Relaxed surfaces of VBN2 (P63mc)

Miller indices refer to the conventional cell with roughly a = 2.7 Å, c = 9.5 Å. A slab's termination, or an adsorbate's site, needn't be the most stable one. Unless it was free, the lattice is the bulk crystal's, which may come from another functional.

A (10-10) slab (10 B, 20 N and 10 V atoms), relaxed in r2SCAN:
40
Lattice="2.6628 0 0 0 9.6102 0 0 0 26.0902" pbc="T T F"
V 0 -0.001 7.242
N 1.331 8.327 7.782
N 1.331 1.491 7.864
B 0 2.234 8.104
B 1.331 7.058 8.383
N 0 3.574 8.527
N 0 6.41 8.854
V 1.331 4.627 9.4
V 1.331 9.601 9.558
B 0 6.923 10.403
N 0 8.402 10.374
N 0 1.346 10.529
N 1.331 3.512 11
B 1.331 2.023 11.051
N 1.331 6.316 11.102
V 0 4.701 11.799
V 0 9.523 11.952
N 1.331 1.466 12.733
B 1.331 6.872 12.667
N 1.331 8.341 12.711
B 0 2.067 13.423
N 0 3.536 13.379
N 0 6.271 13.357
V 1.331 4.718 14.138
V 1.331 9.506 14.291
N 0 1.511 14.988
B 0 6.828 15.039
N 0 8.317 15.09
N 1.331 6.151 15.561
B 1.331 2.118 15.687
N 1.331 3.597 15.716
V 0 4.796 16.532
V 0 9.432 16.69
N 1.331 1.605 17.236
N 1.331 8.379 17.563
B 0 2.253 17.707
B 1.331 7.039 17.986
N 0 6.296 18.226
N 0 3.522 18.308
V 1.331 4.804 18.848

A (10-10) slab (20 B, 40 N and 20 V atoms), relaxed in r2SCAN:
80
Lattice="5.3256 0 0 0 9.6102 0 0 0 25.3215" pbc="T T F"
N 5.321 3.15 6.841
N 2.587 3.071 6.96
B 3.011 1.786 7.337
B 4.956 1.853 7.321
V 1.383 4.288 7.577
V 4.043 4.251 7.622
N 2.64 5.649 7.894
N 5.272 5.622 7.964
V 1.339 0.023 8.077
V 4.008 0.028 8.056
N 0.019 8.323 8.571
N 2.653 8.33 8.579
N 0.001 1.517 8.873
N 2.686 1.491 8.907
B 2.652 6.846 8.865
B 5.312 6.843 8.884
N 1.349 3.614 9.338
N 4.001 3.607 9.388
B 1.345 2.142 9.531
B 4.003 2.136 9.607
N 1.332 6.481 9.798
N 3.986 6.486 9.804
V 0.003 4.864 10.122
V 2.661 4.862 10.127
V 0.003 0.01 10.325
V 2.673 0.003 10.332
N 1.338 1.672 11.051
N 4.005 1.668 11.084
B 1.334 7.068 11.186
B 3.99 7.068 11.192
N 1.335 8.539 11.165
N 4.001 8.536 11.173
N 0.009 3.757 11.73
N 2.666 3.757 11.732
B 0.014 2.282 11.81
B 2.665 2.281 11.811
N 0.008 6.523 11.988
N 2.661 6.525 11.99
V 1.337 4.926 12.565
V 4 4.927 12.559
V 1.338 0.121 12.7
V 4 0.122 12.706
N 0.014 1.72 13.275
N 2.667 1.718 13.277
B 0.009 7.086 13.455
B 2.661 7.087 13.456
N 0.009 8.562 13.534
N 2.665 8.562 13.535
B 1.341 2.263 14.079
B 4.01 2.263 14.074
N 1.339 3.733 14.1
N 3.999 3.731 14.092
N 1.336 6.477 14.214
N 3.995 6.473 14.181
V 0.001 4.808 14.933
V 2.671 4.815 14.94
V 0.014 0.057 15.138
V 2.672 0.059 15.143
N 1.343 1.676 15.468
N 4.014 1.681 15.461
B 1.33 6.947 15.734
B 3.997 6.941 15.659
N 1.326 8.419 15.927
N 3.999 8.412 15.877
B 0.022 2.041 16.4
B 2.688 2.038 16.381
N 2.673 6.322 16.392
N 5.314 6.296 16.358
N 0.021 3.525 16.686
N 2.656 3.517 16.694
V 1.336 4.828 17.188
V 3.992 4.833 17.209
N 2.728 0.817 17.301
N 0.034 0.844 17.371
V 3.957 9.056 17.643
V 1.291 9.093 17.688
B 4.989 6.591 17.928
B 3.044 6.658 17.944
N 0.088 7.876 18.306
N 2.679 7.955 18.424

A (10-11) slab (10 B, 20 N and 10 V atoms), relaxed in r2SCAN with the first 13 atoms held:
40
Lattice="2.6628 0 0 1.3314 9.883 0 0 0 25.7778" pbc="T T F"
N 2.663 7.411 11.12
N 1.331 5.244 11.391
N 1.331 0.213 11.765
V 2.663 3.532 11.771
B 2.663 0.602 12.649
V 2.663 8.204 12.892
N 2.663 2.021 12.989
B 1.331 5.454 13.022
N 1.331 6.873 13.363
N 2.663 4.706 13.633
V 1.331 2.994 14.013
N 1.331 9.558 14.007
B 1.331 0.064 14.891
N 1.331 1.194 7.274
B 2.663 1.844 7.539
N 2.663 3.126 8.259
V 2.663 9.552 8.469
N 1.331 8.087 8.594
B 1.331 6.699 8.891
N 2.663 5.919 9.193
V 1.331 3.984 9.304
N 2.663 0.605 9.7
B 1.331 1.134 10.405
V 1.331 8.73 10.645
N 1.331 2.594 10.678
B 2.663 5.975 10.807
V 1.331 7.633 15.162
N 1.331 1.499 15.281
B 2.662 4.847 15.307
N 1.331 4.049 15.707
N 2.663 6.285 15.688
N 2.663 8.985 16.232
V 2.663 2.516 16.318
B 1.331 9.266 17.095
V 2.663 7.048 17.434
N 2.663 0.717 17.766
N 1.331 5.832 18.138
N 2.663 3.59 18.304
B 1.332 4.42 18.252
V 1.332 1.919 18.464

A (20-21) slab (18 B, 36 N and 18 V atoms), relaxed in r2SCAN with the first 27 atoms held:
72
Lattice="2.6628 0 0 1.3314 19.3582 0 0 0 25.6295" pbc="T T F"
N 1.331 5.812 10.905
V 1.331 18.743 10.908
B 2.663 16.026 11.356
V 2.663 4.156 11.481
B 1.331 11.163 11.547
N 2.663 17.475 11.53
N 1.331 12.612 11.721
N 1.331 0.858 11.859
V 2.663 8.927 12.053
N 1.331 15.354 12.05
B 1.331 6.209 12.501
V 2.663 13.697 12.625
B 2.663 1.347 12.692
N 1.331 7.658 12.675
N 2.663 2.796 12.866
N 1.331 10.4 13.004
N 2.663 5.538 13.195
V 2.663 18.468 13.198
B 1.331 15.751 13.646
V 1.331 3.881 13.77
B 2.663 10.889 13.837
N 1.331 17.2 13.82
N 2.663 12.338 14.011
N 2.663 0.584 14.149
V 1.331 8.652 14.343
N 2.663 15.079 14.34
B 2.663 5.935 14.791
N 1.331 1.308 7.27
B 2.663 1.986 7.463
V 2.663 9.564 7.455
N 1.331 8.222 7.828
N 2.663 3.334 8.039
B 1.331 6.884 8.281
N 1.331 10.978 8.257
B 2.663 11.667 8.63
V 2.663 19.302 8.64
N 2.663 6.184 8.67
N 1.331 17.857 8.936
V 1.331 4.3 8.996
N 2.663 12.94 9.238
B 1.331 16.522 9.393
V 1.331 9.301 9.732
N 2.663 1.012 9.76
N 2.663 15.774 9.789
V 1.331 13.9 10.205
B 2.663 6.505 10.264
B 1.331 1.615 10.395
N 2.663 7.992 10.386
N 1.331 3.091 10.512
N 2.663 10.549 10.863
B 1.331 1.127 14.948
V 1.331 13.407 14.918
N 2.663 7.391 15.032
N 1.331 2.597 15.169
N 1.331 5.17 15.3
N 2.663 10.101 15.254
V 1.331 18.068 15.582
V 2.663 3.742 16.112
B 1.331 10.454 16.095
B 2.663 15.403 16.074
N 2.663 16.868 16.178
N 1.331 0.469 16.429
N 1.331 11.869 16.569
N 1.331 14.65 16.559
V 2.663 8.401 16.658
B 2.663 1.081 16.965
V 2.663 13.147 17.111
N 1.331 7.308 17.525
N 2.663 2.289 17.712
B 1.331 5.931 17.798
N 2.663 5.118 17.943
V 1.331 3.543 18.357
